Relaxed structures from a DFT study of interstitial Ta in In4AsP3 (P-43m)

They can include metastable forms and reference structures, such as a clean host or a free molecule. Learned potentials proposed many of the starting structures, and made any amorphous part.

A periodic cell (As6In24P18Ta, charge -1), relaxed in HSE06:
49
Lattice="-5.9341 -5.9341 5.9341 -5.9341 5.9341 5.9341 -5.9341 0 -11.8683" pbc="T T T"
In -10.289 -1.601 -7.416
In -7.458 1.361 -7.427
P -8.726 -3.169 -6.196
P -8.916 2.892 -6.058
As -11.822 -0.069 -5.932
As -11.786 -5.796 -5.844
As -6.038 -0.139 -5.824
In -10.376 1.566 -4.493
In -4.438 1.363 -4.403
In -10.409 -4.154 -4.182
In -7.736 -1.47 -4.11
P -11.805 3.046 -3.07
P -2.915 -0.059 -2.955
P -5.839 2.884 -2.97
P -12.071 -2.861 -2.839
P -9.056 0.214 -2.809
In -13.305 1.441 -1.835
In -4.422 -1.597 -1.569
In -16.296 -1.427 -1.477
In -7.367 1.556 -1.48
In -10.356 4.47 -1.505
In -7.748 -4.096 -1.43
In -10.479 -1.417 -1.416
P -8.788 3.042 -0.057
As -5.913 -0.062 -0.028
As -11.989 0.146 0.117
P -9.072 -2.807 0.237
In -13.332 -1.778 1.445
In -1.478 -1.459 1.434
In -10.022 1.425 1.428
In -4.419 1.489 1.49
In -7.35 4.474 1.48
In -7.336 -1.542 1.59
Ta -13.643 1.778 1.826
P -14.707 -0.257 2.813
P -11.56 2.734 2.826
P -2.985 -0.059 2.926
P -5.865 -3.039 2.974
P -8.759 -0.065 3.029
P -5.886 2.991 2.963
In -7.425 -4.456 4.426
In -10.427 -1.425 4.398
In -7.358 1.511 4.439
P -8.964 -2.985 5.848
As -11.992 0.142 5.808
P -8.849 2.957 5.909
In -7.522 -1.556 7.349
In -10.373 1.486 7.338
P -8.955 -0.062 8.761

A periodic cell (As6In24P18Ta, charge -3), relaxed in HSE06:
49
Lattice="-5.9341 -5.9341 5.9341 -5.9341 5.9341 5.9341 -5.9341 0 -11.8683" pbc="T T T"
In -7.427 1.428 -7.425
In -10.259 -1.569 -7.326
P -9.046 2.85 -6.063
P -8.832 -3.24 -6.037
As -6.046 -0.19 -5.911
As -11.797 -5.787 -5.807
In -4.465 1.218 -4.4
In -10.496 1.534 -4.44
In -7.754 -1.459 -4.279
In -10.274 -4.672 -3.74
P -5.877 2.767 -3.043
P -11.831 3.076 -3.012
P -12.02 -2.905 -2.939
P -2.867 -0.069 -2.914
P -9.069 0.145 -2.861
In -10.196 4.869 -1.891
In -13.334 1.522 -1.756
In -4.396 -1.553 -1.484
In -10.496 -1.457 -1.481
In -7.445 1.554 -1.491
In -7.728 -3.85 -1.421
P -8.904 3.134 -0.198
As -5.989 -0.056 0.008
As -11.992 0.107 0.036
P -9.173 -2.796 0.304
In -13.387 -1.84 1.343
In -10.114 1.539 1.341
In -7.423 4.438 1.419
In -1.479 -1.467 1.456
In -4.437 1.489 1.487
In -7.442 -1.501 1.654
Ta -13.427 1.715 1.864
P -11.542 3.13 2.626
P -5.966 2.958 2.943
P -8.934 0.019 3.009
P -2.991 -0.038 2.952
P -5.909 -2.956 3.061
P -13.552 -0.308 3.251
In -10.754 -1.294 4.272
In -4.545 4.489 4.448
In -7.463 -4.401 4.509
In -7.454 1.507 4.451
P -9.109 -2.908 5.804
As -5.98 -0.076 5.942
As -12.033 0.269 5.939
P -8.895 2.937 5.993
In -7.599 -1.591 7.366
In -10.393 1.495 7.502
P -8.954 -0.069 8.86

A periodic cell (As6In24P18Ta, charge -2, net moment 1 μB), relaxed in HSE06:
49
Lattice="-5.9341 -5.9341 5.9341 -5.9341 5.9341 5.9341 -5.9341 0 -11.8683" pbc="T T T"
In -7.463 1.482 -7.449
In -10.342 -1.563 -7.333
As -5.869 -0.004 -6.018
P -9.048 2.876 -6.025
As -11.918 -5.852 -5.86
P -8.85 -3.029 -5.829
In -7.395 -1.404 -4.489
In -4.436 1.408 -4.383
In -10.428 1.475 -4.395
In -10.347 -4.892 -3.872
P -11.955 -2.982 -3
P -8.895 0.003 -2.972
P -5.927 2.923 -3.042
P -11.884 2.98 -2.989
P -2.944 -0.05 -2.943
In -10.239 4.744 -1.932
In -7.838 -3.824 -1.553
In -10.41 -1.519 -1.6
In -13.401 1.572 -1.569
In -4.448 -1.535 -1.488
In -7.478 1.582 -1.524
P -8.957 3.112 -0.168
As -5.971 0.022 -0.008
As -11.822 0.087 -0.049
P -9.083 -2.719 0.269
In -13.331 -1.704 1.219
In -10.138 1.559 1.419
In -7.442 4.463 1.4
In -4.44 1.496 1.535
In -7.398 -1.415 1.65
Ta -13.528 1.337 1.766
P -11.728 2.98 2.78
P -5.989 2.978 2.941
P -2.997 -0.06 2.986
P -8.92 0.039 3.049
P -5.95 -2.966 3.058
P -13.57 -0.392 3.375
In -10.613 -1.35 4.411
In -7.53 -4.4 4.491
In -7.454 1.541 4.474
In -4.562 4.477 4.455
P -9.057 -2.898 5.907
As -12.061 0.264 5.887
As -5.984 -0.041 5.965
P -8.966 2.929 5.984
In -7.465 4.404 7.41
In -7.554 -1.528 7.457
In -10.441 1.468 7.5
P -8.962 -0.002 8.955

A periodic cell (As6In24P18Ta, charge +1, net moment 4 μB), relaxed in HSE06:
49
Lattice="-5.9341 -5.9341 5.9341 -5.9341 5.9341 5.9341 -5.9341 0 -11.8683" pbc="T T T"
In -7.463 -1.513 -10.326
In -7.523 1.47 -7.41
P -8.956 -3.002 -5.925
As -5.995 -0.01 -5.902
P -8.967 2.945 -5.919
As -11.885 5.908 -5.905
In -10.397 -4.445 -4.403
In -13.401 -1.521 -4.391
In -7.525 -1.514 -4.421
In -10.419 1.494 -4.412
In -4.608 1.558 -4.364
P -11.947 -3.038 -2.962
P -6.008 -2.989 -2.986
P -8.965 -0.016 -2.956
P -14.835 -0.037 -2.912
P -3.003 -0.04 -2.895
P -11.911 2.949 -2.938
P -6.073 2.981 -2.916
In -10.476 -1.521 -1.57
In -4.512 -1.601 -1.491
In -13.392 1.489 -1.464
In -7.529 1.472 -1.469
In -10.421 4.423 -1.476
P -8.943 -2.901 -0.011
As -11.904 -0.042 0.03
As -5.945 0.001 -0.014
P -8.973 2.947 0.017
Ta -7.655 -4.397 1.533
In -13.467 -1.508 1.509
In -7.534 -1.349 1.521
In -10.421 1.494 1.516
In -4.47 1.484 1.536
In -7.472 4.328 1.518
P -6.01 -3.068 2.898
P -14.9 -0.02 2.995
P -8.971 0.045 3.029
P -3.027 -0.04 2.976
P -5.959 2.938 2.993
In -10.381 -1.574 4.389
In -4.477 -1.547 4.434
In -13.397 1.464 4.389
In -4.468 4.409 4.436
In -7.457 1.507 4.465
In -7.538 -4.448 4.596
As -5.978 -0.038 5.945
P -8.902 2.979 5.941
P -8.972 -2.946 5.998
As -11.849 -0.039 5.962
In -10.256 1.464 7.444

A periodic cell (As6In24P18Ta, charge +1, net moment 2 μB), relaxed in HSE06:
49
Lattice="-5.9341 -5.9341 5.9341 -5.9341 5.9341 5.9341 -5.9341 0 -11.8683" pbc="T T T"
In -7.547 1.449 -7.404
P -8.969 -3.006 -5.923
P -8.997 2.935 -5.927
As -11.859 5.915 -5.876
As -6.017 0.042 -5.84
In -10.407 -4.417 -4.377
In -13.405 -1.508 -4.389
In -7.55 -1.512 -4.425
In -10.427 1.482 -4.392
In -13.379 4.401 -4.399
In -4.632 1.638 -4.28
P -11.976 -3.032 -2.941
P -9.011 -0.059 -2.935
P -14.844 -0.024 -2.912
P -11.897 2.959 -2.912
P -6.171 3.036 -2.891
P -2.76 -0.207 -2.826
In -10.507 -1.561 -1.493
In -4.513 -1.542 -1.52
In -13.394 1.498 -1.462
In -7.575 1.453 -1.491
In -10.451 4.47 -1.418
P -8.711 -2.852 -0.165
As -5.925 0.048 -0.028
P -8.973 2.944 0.002
As -11.934 -0.039 0.053
Ta -7.884 -4.446 1.52
In -13.54 -1.494 1.497
In -7.46 -1.339 1.516
In -10.392 1.48 1.495
In -4.396 1.457 1.532
In -7.403 4.221 1.503
P -6.066 -3.1 2.86
P -11.88 2.97 2.889
P -3.017 -0.088 2.98
P -14.935 -0.01 3.006
P -8.97 0.016 3.011
P -5.898 2.875 2.987
In -13.345 1.475 4.265
In -4.514 -1.579 4.426
In -10.433 -1.549 4.405
In -4.482 4.416 4.431
In -7.469 1.499 4.452
In -7.49 -4.44 4.616
As -5.983 -0.033 5.941
P -8.908 2.999 5.913
P -8.967 -2.931 5.98
As -11.907 0.043 6.003
In -10.24 1.498 7.443

A periodic cell (As6In24P18Ta, net moment 3 μB), relaxed in HSE06:
49
Lattice="-5.9341 -5.9341 5.9341 -5.9341 5.9341 5.9341 -5.9341 0 -11.8683" pbc="T T T"
In -7.448 1.471 -7.52
In -10.31 -1.551 -7.423
As -5.922 0.03 -5.993
P -8.913 2.885 -6.03
P -8.803 -3.065 -5.918
As -11.833 -0.038 -5.932
In -10.513 -4.434 -4.419
In -7.434 -1.363 -4.405
In -10.355 1.513 -4.445
In -4.45 1.457 -4.376
P -11.903 -2.922 -2.964
P -2.966 -0.028 -2.957
P -5.921 2.946 -2.961
P -11.837 2.978 -2.993
P -8.919 0.042 -2.935
In -13.35 1.475 -1.627
In -10.343 -1.516 -1.491
In -4.385 -1.541 -1.466
In -7.389 1.496 -1.51
In -10.334 4.402 -1.494
In -7.608 -4.228 -1.347
As -0.054 0.004 -0.063
P -8.803 2.982 -0.054
As -11.892 0.044 0.028
As -5.928 -0.034 0.006
P -8.986 -2.844 0.217
In -13.373 -1.678 1.427
In -10.174 1.503 1.456
In -4.426 1.499 1.493
In -7.412 4.44 1.517
In -7.391 -1.47 1.618
Ta -13.468 1.604 1.913
P -14.977 -0.228 2.698
P -11.629 3.101 2.729
P -2.968 -0.041 2.93
P -5.905 -2.99 3.001
P -8.871 0.011 3.029
P -5.923 2.957 2.962
In -7.495 -4.407 4.402
In -10.432 -1.441 4.428
In -4.432 4.423 4.42
In -7.396 1.507 4.452
P -8.95 -2.945 5.904
As -11.939 0.076 5.928
P -8.871 2.924 5.96
In -7.472 -1.513 7.401
In -10.373 1.489 7.44
In -7.423 4.415 7.424
P -8.923 -0.032 8.87

A periodic cell (As6In24P18Ta, charge +2, net moment 3 μB), relaxed in HSE06:
49
Lattice="-5.9341 -5.9341 5.9341 -5.9341 5.9341 5.9341 -5.9341 0 -11.8683" pbc="T T T"
In -7.487 1.48 -7.459
As -5.885 0.016 -6.019
P -8.937 2.944 -5.967
P -8.864 -3.001 -5.911
In -10.394 1.493 -4.473
In -10.565 -4.41 -4.413
In -7.449 -1.306 -4.449
In -4.454 1.487 -4.419
P -11.959 -2.935 -2.958
P -2.987 -0.029 -3.002
P -8.938 0.052 -2.959
P -5.94 2.942 -2.961
P -11.869 2.976 -3.031
In -13.359 1.481 -1.663
In -10.32 -1.573 -1.593
In -4.365 -1.532 -1.495
In -7.421 1.484 -1.493
In -10.353 4.345 -1.534
In -7.505 -4.409 -1.333
As -5.929 -0.057 -0.027
As -11.857 -0.03 -0.043
P -8.865 2.969 -0.017
P -8.958 -2.928 0.056
In -13.374 -1.637 1.475
In -7.431 -1.5 1.522
In -1.544 -1.51 1.473
Ta -13.406 1.531 1.507
In -10.242 1.474 1.47
In -4.45 1.479 1.492
In -7.425 4.418 1.517
P -5.974 -3.023 2.948
P -2.984 -0.032 2.949
P -14.835 0.05 2.927
P -11.943 2.931 2.92
P -8.889 -0.015 2.982
P -5.938 2.942 2.957
In -4.481 -1.533 4.348
In -7.498 -4.445 4.413
In -10.37 -1.52 4.403
In -7.412 1.483 4.427
In -4.444 4.412 4.404
P -8.944 -2.991 5.915
As -5.932 -0.06 5.924
As -11.866 -0.031 5.922
P -8.895 2.908 5.928
As -5.972 5.909 5.891
In -7.505 -1.509 7.396
In -10.388 1.497 7.424
P -8.944 -0.02 8.871

A periodic cell (As6In24P18Ta, charge +5), relaxed in DD-RSH-CAM:
49
Lattice="-5.9341 -5.9341 5.9341 -5.9341 5.9341 5.9341 -5.9341 0 -11.8683" pbc="T T T"
In -7.52 1.506 -7.45
As -5.901 0.096 -5.98
P -8.959 2.96 -5.957
As -11.883 -0.028 -5.893
P -8.825 -3.029 -5.828
In -10.39 1.504 -4.457
In -10.655 -4.395 -4.41
In -7.45 -1.235 -4.419
P -2.968 -0.012 -2.983
P -11.848 3.023 -3.035
P -11.979 -2.894 -2.912
P -8.954 0.086 -2.91
P -5.912 2.959 -2.91
In -13.387 1.533 -1.738
In -10.281 -1.597 -1.594
In -7.403 1.501 -1.472
In -4.301 -1.414 -1.386
In -10.464 4.319 -1.396
In -7.469 -4.389 -1.219
As -5.949 -0.025 0.014
As -0.052 -0.014 -0.047
P -8.824 3.022 -0.011
P -8.966 -2.891 0.104
As -11.925 0.073 0.055
In -13.383 -1.733 1.515
In -1.553 -1.482 1.476
Ta -13.376 1.5 1.506
In -10.122 1.528 1.525
In -4.443 1.508 1.51
In -10.366 -4.427 1.572
In -7.415 -1.477 1.566
In -7.391 4.444 1.566
P -14.77 0.113 2.903
P -11.982 2.905 2.894
P -5.963 -3.007 2.98
P -8.865 0 3.031
P -2.973 -0.015 2.961
P -5.916 2.962 2.981
In -4.565 -1.41 4.311
In -7.504 -4.403 4.439
In -10.353 -1.488 4.443
In -7.386 1.524 4.446
P -8.945 -2.97 5.937
P -8.889 2.926 5.936
As -11.835 -0.014 5.974
In -7.523 -1.492 7.41
In -10.377 1.548 7.446
P -8.957 0.001 8.878
In -10.378 -1.491 10.35

A periodic cell (As6In24P18Ta, charge +4, net moment 1 μB), relaxed in DD-RSH-CAM:
49
Lattice="-5.9341 -5.9341 5.9341 -5.9341 5.9341 5.9341 -5.9341 0 -11.8683" pbc="T T T"
In -7.493 1.488 -7.455
As -5.9 0.06 -5.97
P -8.939 2.952 -5.977
P -8.826 -3.05 -5.877
As -11.866 -0.032 -5.898
In -10.363 1.506 -4.464
In -10.617 -4.379 -4.412
In -7.445 -1.301 -4.414
P -2.959 -0.028 -2.999
P -11.831 3.012 -3.038
P -11.952 -2.899 -2.908
P -8.93 0.069 -2.934
P -5.897 2.953 -2.93
In -13.361 1.518 -1.724
In -10.286 -1.55 -1.564
In -7.394 1.496 -1.493
In -10.423 4.371 -1.453
In -4.312 -1.457 -1.432
In -7.459 -4.377 -1.272
As -11.893 0.043 0.041
As -5.936 -0.041 -0.007
P -8.826 3.016 -0.042
P -8.948 -2.906 0.085
In -13.366 -1.723 1.493
In -1.543 -1.505 1.472
Ta -13.39 1.492 1.508
In -10.127 1.541 1.516
In -4.429 1.485 1.501
In -7.388 4.422 1.54
In -10.356 -4.436 1.551
In -7.399 -1.502 1.551
P -14.768 0.063 2.889
P -11.935 2.887 2.899
P -5.941 -3.023 2.98
P -8.856 -0.013 3.002
P -2.964 -0.034 2.962
P -5.907 2.946 2.967
In -4.53 -1.451 4.341
In -7.49 -4.43 4.427
In -10.341 -1.499 4.43
In -7.382 1.5 4.432
P -8.93 -2.987 5.928
As -11.839 -0.021 5.947
P -8.883 2.912 5.92
As -5.968 5.916 5.898
In -7.5 -1.513 7.406
In -10.365 1.52 7.434
P -8.933 -0.014 8.873
In -10.371 -1.499 10.342

A periodic cell (As6In24P18Ta, charge +3, net moment 2 μB), relaxed in DD-RSH-CAM:
49
Lattice="-5.9341 -5.9341 5.9341 -5.9341 5.9341 5.9341 -5.9341 0 -11.8683" pbc="T T T"
In -7.489 1.494 -7.464
As -5.911 0.07 -5.962
P -8.93 2.956 -5.972
P -8.833 -3.01 -5.891
As -11.849 -0.044 -5.914
In -10.372 1.512 -4.464
In -10.574 -4.389 -4.43
In -7.451 -1.305 -4.419
P -2.971 -0.032 -2.984
P -11.829 3.013 -3.016
P -11.932 -2.917 -2.929
P -8.922 0.08 -2.943
In -13.361 1.513 -1.699
In -10.304 -1.525 -1.578
In -4.343 -1.512 -1.453
In -7.397 1.504 -1.485
In -10.407 4.413 -1.459
In -7.472 -4.404 -1.285
As -11.871 0.041 0.014
As -5.925 -0.041 -0.012
P -8.844 3.017 -0.035
P -8.951 -2.905 0.061
In -10.349 -4.432 1.546
In -13.361 -1.689 1.494
In -7.407 -1.498 1.536
In -1.537 -1.507 1.49
Ta -13.388 1.501 1.525
In -10.159 1.521 1.507
In -4.432 1.489 1.502
In -7.402 4.424 1.541
P -14.779 0.046 2.912
P -11.926 2.914 2.918
P -11.834 -2.978 2.998
P -5.96 -3.023 2.964
P -8.857 -0.008 3
P -2.973 -0.032 2.964
P -5.914 2.949 2.969
In -7.49 -4.435 4.428
In -10.344 -1.497 4.427
In -4.494 -1.509 4.356
In -7.383 1.495 4.441
P -8.926 -2.98 5.931
P -8.874 2.91 5.941
As -5.97 5.912 5.905
As -11.842 -0.026 5.952
In -7.484 -1.51 7.41
In -10.366 1.512 7.441
P -8.927 -0.018 8.877
In -10.372 -1.499 10.347

A periodic cell (As6In24P18Ta, charge +2, net moment 1 μB), relaxed in DD-RSH-CAM:
49
Lattice="-5.9341 -5.9341 5.9341 -5.9341 5.9341 5.9341 -5.9341 0 -11.8683" pbc="T T T"
In -7.388 -1.485 -10.187
P -8.894 -0.012 -8.79
In -7.396 1.49 -7.391
In -10.338 4.361 -7.312
P -8.975 -2.989 -5.912
As -5.924 -0.063 -5.875
P -8.884 2.88 -5.873
As -11.878 5.875 -5.876
In -10.372 -4.476 -4.378
In -13.355 -1.509 -4.375
In -7.497 -1.549 -4.43
In -10.396 1.46 -4.4
In -4.418 1.466 -4.409
P -8.942 -0.056 -2.967
P -11.863 -2.994 -2.939
P -5.982 -2.947 -2.916
P -14.873 -0.084 -2.911
P -2.978 -0.01 -2.913
P -11.851 2.89 -2.875
In -7.422 1.464 -1.655
In -10.381 -1.526 -1.479
In -4.412 -1.542 -1.466
In -13.469 1.488 -1.489
In -10.373 4.372 -1.445
P -8.941 -3.09 -0.081
As -11.944 -0.033 -0.022
As -5.987 0.031 0.06
P -8.754 2.796 0.127
In -7.431 -1.776 1.404
In -13.376 -1.56 1.522
In -10.564 1.49 1.521
In -4.208 1.462 1.466
In -7.411 4.572 1.515
Ta -7.484 1.445 1.927
P -8.996 -0.236 2.743
P -5.774 2.997 2.808
P -11.816 -2.97 2.961
P -5.928 -3 3.014
P -14.848 -0.11 2.989
In -7.388 -4.485 4.446
In -13.401 1.429 4.371
In -10.347 -1.578 4.506
In -4.503 -1.475 4.49
In -7.613 1.725 4.654
P -8.793 -2.981 5.911
As -11.824 0.035 5.901
As -6.035 0.063 5.94
P -8.998 3.093 6.191
In -10.373 1.447 7.549

A periodic cell (As6In24P18Ta, charge +1), relaxed in DD-RSH-CAM:
49
Lattice="-5.9341 -5.9341 5.9341 -5.9341 5.9341 5.9341 -5.9341 0 -11.8683" pbc="T T T"
In -7.567 1.441 -7.407
P -8.967 -2.996 -5.956
P -9.015 2.952 -5.944
As -5.993 0.071 -5.833
In -10.412 -4.426 -4.425
In -13.367 -1.523 -4.366
In -7.537 -1.509 -4.443
In -10.41 1.477 -4.405
In -13.333 4.439 -4.43
In -4.728 1.7 -4.177
P -11.959 -3.066 -2.939
P -2.801 -0.267 -2.881
P -14.765 -0.051 -2.871
P -9.02 -0.086 -2.942
P -11.873 2.975 -2.932
P -6.241 3.096 -2.803
In -10.521 -1.572 -1.492
In -4.536 -1.573 -1.489
In -7.605 1.415 -1.467
In -13.351 1.513 -1.454
In -10.437 4.478 -1.424
P -8.78 -2.911 -0.13
As -5.967 0.004 0.008
P -8.98 2.937 0.003
As -11.914 -0.036 0.075
In -13.56 -1.483 1.491
In -4.388 1.43 1.517
In -10.38 1.485 1.528
In -7.363 4.216 1.457
Ta -7.979 -4.473 1.57
In -7.487 -1.424 1.581
P -5.972 -3.212 2.738
P -11.906 2.955 2.905
P -3.023 -0.123 2.974
P -14.942 0.01 2.995
P -8.96 0.017 3.038
P -5.868 2.876 2.958
In -13.341 1.448 4.315
In -4.554 -1.618 4.385
In -7.422 1.502 4.421
In -4.51 4.454 4.425
In -7.589 -4.297 4.5
In -10.458 -1.492 4.463
As -6.001 -5.86 5.9
As -5.969 -0.052 5.928
P -8.822 3.024 5.866
P -8.987 -2.885 6.022
As -11.867 0.112 6.08
In -10.051 1.495 7.433

A periodic cell (As6In24P18Ta, net moment 1 μB), relaxed in DD-RSH-CAM:
49
Lattice="-5.9341 -5.9341 5.9341 -5.9341 5.9341 5.9341 -5.9341 0 -11.8683" pbc="T T T"
In -7.394 1.403 -7.458
In -10.249 -1.549 -7.372
P -8.768 -3.216 -6.063
P -8.895 2.904 -6.076
As -11.822 -0.045 -5.928
As -6.093 -0.131 -5.789
In -10.385 1.599 -4.495
In -10.462 -4.417 -4.435
In -4.508 1.401 -4.387
In -7.735 -1.464 -4.048
P -2.947 -0.018 -2.978
P -11.823 3.054 -3.018
P -11.889 -2.958 -2.937
P -9.068 0.243 -2.809
In -13.348 1.429 -1.805
In -4.362 -1.546 -1.509
In -7.369 1.571 -1.483
In -7.719 -4.038 -1.38
In -10.417 -1.457 -1.437
In -10.395 4.48 -1.43
P -8.806 3.041 -0.053
As -5.929 -0.058 -0.028
As -11.967 0.108 0.065
P -9.071 -2.798 0.289
In -13.396 -1.695 1.443
In -10.041 1.408 1.413
In -4.423 1.476 1.478
In -7.382 4.482 1.486
In -7.313 -1.533 1.63
Ta -13.449 1.752 1.859
P -14.835 -0.143 2.806
P -11.487 2.833 2.83
P -2.96 -0.035 2.94
P -5.913 2.964 2.929
P -11.829 -2.969 2.968
P -5.803 -3.019 3.005
P -8.786 -0.063 3.034
In -7.453 -4.408 4.367
In -10.428 -1.416 4.435
In -7.373 1.51 4.432
As -12.024 0.15 5.812
As -5.959 -5.924 5.878
P -8.952 -2.985 5.858
P -8.854 2.933 5.934
In -10.381 1.458 7.346
In -7.445 -1.602 7.359
In -7.438 4.44 7.402
P -8.924 -0.099 8.742
In -10.354 -1.49 10.316

A periodic cell (As6In24P18Ta, charge -1), relaxed in DD-RSH-CAM:
49
Lattice="-5.9341 -5.9341 5.9341 -5.9341 5.9341 5.9341 -5.9341 0 -11.8683" pbc="T T T"
In -10.289 -1.601 -7.412
In -7.458 1.354 -7.428
P -8.726 -3.166 -6.187
P -8.914 2.892 -6.064
As -11.822 -0.069 -5.929
As -11.782 -5.789 -5.838
As -6.046 -0.147 -5.816
In -10.375 1.572 -4.495
In -4.436 1.356 -4.405
In -10.406 -4.151 -4.179
In -7.738 -1.473 -4.104
P -11.805 3.051 -3.066
P -2.913 -0.063 -2.953
P -5.834 2.883 -2.973
P -12.076 -2.862 -2.839
P -9.056 0.22 -2.809
In -13.304 1.439 -1.833
In -4.425 -1.597 -1.569
In -16.299 -1.424 -1.474
In -7.366 1.561 -1.479
In -10.358 4.477 -1.503
In -7.754 -4.089 -1.433
In -10.472 -1.424 -1.424
P -8.792 3.047 -0.057
As -5.915 -0.061 -0.028
As -11.982 0.138 0.111
P -9.074 -2.804 0.244
In -13.331 -1.779 1.444
In -1.477 -1.458 1.432
In -10.022 1.422 1.427
In -4.418 1.491 1.49
In -7.347 4.474 1.479
In -7.331 -1.544 1.595
Ta -13.626 1.761 1.809
P -14.708 -0.247 2.816
P -11.568 2.735 2.829
P -2.988 -0.062 2.924
P -5.859 -3.044 2.976
P -8.759 -0.067 3.032
P -5.884 2.992 2.965
In -7.425 -4.456 4.425
In -10.432 -1.421 4.399
In -7.357 1.512 4.44
P -8.969 -2.986 5.842
As -12.001 0.149 5.801
P -8.849 2.958 5.908
In -7.527 -1.559 7.345
In -10.373 1.484 7.334
P -8.957 -0.063 8.761

A periodic cell (As6In24P18Ta, charge -3), relaxed in DD-RSH-CAM:
49
Lattice="-5.9341 -5.9341 5.9341 -5.9341 5.9341 5.9341 -5.9341 0 -11.8683" pbc="T T T"
In -7.419 1.437 -7.433
In -10.247 -1.556 -7.32
P -9.056 2.841 -6.068
P -8.876 -3.272 -6.03
As -6.044 -0.201 -5.929
As -11.795 -5.776 -5.807
In -4.465 1.197 -4.399
In -10.505 1.534 -4.43
In -7.779 -1.459 -4.317
In -10.263 -4.679 -3.75
P -5.878 2.767 -3.055
P -12.008 -2.909 -2.959
P -11.822 3.093 -2.996
P -2.861 -0.078 -2.906
P -9.072 0.133 -2.863
In -10.163 4.866 -1.883
In -13.329 1.53 -1.753
In -4.396 -1.566 -1.474
In -10.505 -1.463 -1.474
In -7.44 1.547 -1.501
In -7.717 -3.812 -1.431
P -8.904 3.127 -0.203
As -5.995 -0.062 0.008
As -11.994 0.104 0.041
P -9.179 -2.803 0.31
In -10.109 1.537 1.348
In -13.423 -1.834 1.356
In -7.424 4.437 1.414
In -1.474 -1.463 1.458
In -4.439 1.489 1.481
In -7.445 -1.506 1.662
Ta -13.406 1.707 1.855
P -11.54 3.168 2.6
P -2.989 -0.03 2.947
P -5.967 2.956 2.94
P -8.938 0.014 3.019
P -5.899 -2.948 3.07
P -13.532 -0.289 3.273
In -10.76 -1.298 4.281
In -7.463 -4.393 4.504
In -7.454 1.508 4.453
In -4.552 4.49 4.451
P -9.121 -2.903 5.791
As -5.982 -0.078 5.944
As -12.034 0.282 5.943
P -8.889 2.932 6.007
In -7.607 -1.596 7.358
In -10.388 1.491 7.517
P -8.946 -0.076 8.871

A periodic cell (As6In24P18Ta, charge -2, net moment 1 μB), relaxed in DD-RSH-CAM:
49
Lattice="-5.9341 -5.9341 5.9341 -5.9341 5.9341 5.9341 -5.9341 0 -11.8683" pbc="T T T"
P -8.931 -0.066 -8.869
In -7.447 1.486 -7.455
In -10.349 -1.567 -7.323
As -5.833 -0.021 -6.06
P -9.066 2.851 -6.039
As -11.922 -5.846 -5.864
P -8.849 -3.038 -5.823
In -7.382 -1.383 -4.511
In -4.463 1.399 -4.371
In -10.43 1.464 -4.379
In -10.317 -4.872 -3.923
P -5.963 2.942 -3.066
P -11.939 -2.992 -3.023
P -8.888 -0.006 -2.966
P -11.85 3.017 -2.982
P -2.96 -0.06 -2.936
P -14.885 -0.007 -2.902
In -10.138 4.752 -1.948
In -7.903 -3.778 -1.593
In -10.42 -1.52 -1.593
In -13.382 1.598 -1.589
In -4.461 -1.554 -1.471
In -7.473 1.587 -1.527
P -8.958 3.105 -0.158
As -11.828 0.085 -0.054
As -5.98 0.018 -0.003
P -9.1 -2.725 0.286
In -13.44 -1.647 1.22
In -10.128 1.534 1.422
In -7.446 4.465 1.403
In -4.446 1.481 1.549
In -7.399 -1.424 1.657
Ta -13.474 1.357 1.748
P -11.723 2.982 2.772
P -6 2.971 2.943
P -5.95 -2.975 3.065
P -8.927 0.019 3.066
P -13.469 -0.348 3.421
In -10.626 -1.375 4.423
In -7.547 -4.402 4.487
In -7.464 1.539 4.481
In -4.572 4.471 4.452
P -9.07 -2.91 5.914
As -12.071 0.269 5.882
As -5.991 -0.043 5.974
P -8.968 2.921 6.002
In -7.463 4.406 7.414
In -7.561 -1.537 7.455
In -10.442 1.45 7.514

A periodic cell (As6In24P18Ta, charge +1, net moment 4 μB), relaxed in DD-RSH-CAM:
49
Lattice="-5.9341 -5.9341 5.9341 -5.9341 5.9341 5.9341 -5.9341 0 -11.8683" pbc="T T T"
In -7.463 -1.51 -10.327
In -7.529 1.469 -7.407
P -8.954 -3.002 -5.923
As -5.993 -0.009 -5.902
P -8.971 2.947 -5.918
As -11.882 5.909 -5.906
In -10.394 -4.444 -4.402
In -13.4 -1.524 -4.387
In -7.527 -1.512 -4.423
In -10.42 1.492 -4.411
In -4.613 1.567 -4.367
P -11.953 -3.046 -2.963
P -6.01 -2.988 -2.992
P -8.966 -0.017 -2.954
P -14.827 -0.042 -2.901
P -3.007 -0.025 -2.906
P -11.913 2.948 -2.94
P -6.073 2.983 -2.908
In -10.482 -1.524 -1.576
In -4.511 -1.599 -1.499
In -13.388 1.488 -1.458
In -7.531 1.471 -1.469
In -10.425 4.42 -1.479
P -8.95 -2.905 -0.012
As -11.903 -0.05 0.034
As -5.948 -0.002 -0.013
P -8.974 2.948 0.017
Ta -7.648 -4.395 1.524
In -13.468 -1.513 1.513
In -7.537 -1.349 1.529
In -10.422 1.493 1.514
In -4.47 1.483 1.532
In -7.474 4.324 1.522
P -6.006 -3.075 2.892
P -14.9 -0.022 2.996
P -8.974 0.049 3.031
P -3.027 -0.039 2.974
P -5.96 2.933 2.991
In -10.386 -1.568 4.394
In -4.476 -1.549 4.429
In -13.397 1.467 4.382
In -4.47 4.405 4.433
In -7.456 1.506 4.47
In -7.532 -4.441 4.596
As -5.977 -0.042 5.948
P -8.9 2.986 5.937
P -8.972 -2.945 5.996
As -11.847 -0.03 5.97
In -10.234 1.465 7.449
